Relaxed surfaces of AcBiOTeS (P4/nmm)

Miller indices refer to the conventional cell with roughly a = 4.3 Å, c = 14.6 Å. A slab's termination, or an adsorbate's site, needn't be the most stable one. Unless it was free, the lattice is the bulk crystal's, which may come from another functional.

A (001) slab (2 Ac, 2 Bi, 2 O, 2 S and 2 Te atoms), relaxed in r2SCAN+rVV10:
10
Lattice="4.302 0 0 0 4.302 0 0 0 27.2043" pbc="T T F"
Te 1.076 1.076 7.871
Bi 3.227 3.227 8.507
S 3.227 3.227 10.989
Ac 1.076 1.076 12.347
O 3.227 1.076 13.602
O 1.076 3.227 13.602
Ac 3.227 3.227 14.858
S 1.076 1.076 16.215
Bi 1.076 1.076 18.697
Te 3.227 3.227 19.334
